Relaxed crystal structures

SeI3 (C2/m), relaxed in optB86b-vdW:
{"group": "C2/m", "cell": {"a": 15.302, "b": 9.377, "c": 4.495, "beta": 100.08}, "sites": [["Se", "4i", 0.0795, 0, 0.1035], ["I", "4i", 0.3113, 0, 0.47], ["I", "8j", 0.1226, 0.2363, 0.8116]]}

PaCl5 (C2/c), relaxed in optB86b-vdW:
{"group": "C2/c", "cell": {"a": 7.858, "b": 11.305, "c": 8.408, "beta": 106.61}, "sites": [["Pa", "4e", 0, 0.0728, 0.25], ["Cl", "4e", 0, 0.2945, 0.25], ["Cl", "8f", 0.0162, 0.1312, 0.939], ["Cl", "8f", 0.1702, 0.431, 0.6564]]}

ZrCl4 (P2/c), relaxed in optB86b-vdW:
{"group": "P2/c", "cell": {"a": 6.31, "b": 7.368, "c": 6.205, "beta": 108.87}, "sites": [["Zr", "2e", 0, 0.1665, 0.25], ["Cl", "4g", 0.2309, 0.1092, 0.9964], ["Cl", "4g", 0.2572, 0.3674, 0.4854]]}

SbI (C2/m), relaxed in optB86b-vdW:
{"group": "C2/m", "cell": {"a": 14.628, "b": 4.237, "c": 10.278, "beta": 107.4}, "sites": [["Sb", "4i", 0.1815, 0, -0.0042], ["Sb", "4i", 0.209, 0, 0.2901], ["I", "4i", 0.1325, 0, 0.6216], ["I", "4i", 0.4483, 0, 0.7796]]}

TeSe (P1), relaxed in optB86b-vdW:
{"group": "P1", "cell": {"a": 4.193, "b": 4.239, "c": 11.173, "alpha": 89.11, "beta": 89.66, "gamma": 60.77}, "sites": [["Te", "1a", 0, 0, 0], ["Te", "1a", 0.0075, 0.9861, 0.5159], ["Te", "1a", 0.7176, 0.7049, 0.3366], ["Se", "1a", 0.4671, 0.2365, 0.1656], ["Se", "1a", 0.4702, 0.2417, 0.6816], ["Se", "1a", 0.7135, 0.753, 0.8374]]}

TeSe (P3121), relaxed in optB86b-vdW:
{"group": "P3_121", "cell": {"a": 4.238, "c": 11.166}, "sites": [["Te", "3a", 0.2888, 0, "1/3"], ["Se", "3b", 0.2387, 0, "5/6"]]}

TeBr (C2/m), relaxed in optB86b-vdW:
{"group": "C2/m", "cell": {"a": 14.441, "b": 4.108, "c": 11.645, "beta": 130.62}, "sites": [["Te", "4i", 0.1082, 0, 0.3074], ["Te", "4i", 0.2299, 0, 0.6554], ["Br", "4i", 0.3347, 0, 0.9411], ["Br", "4i", 0.4651, 0, 0.3157]]}
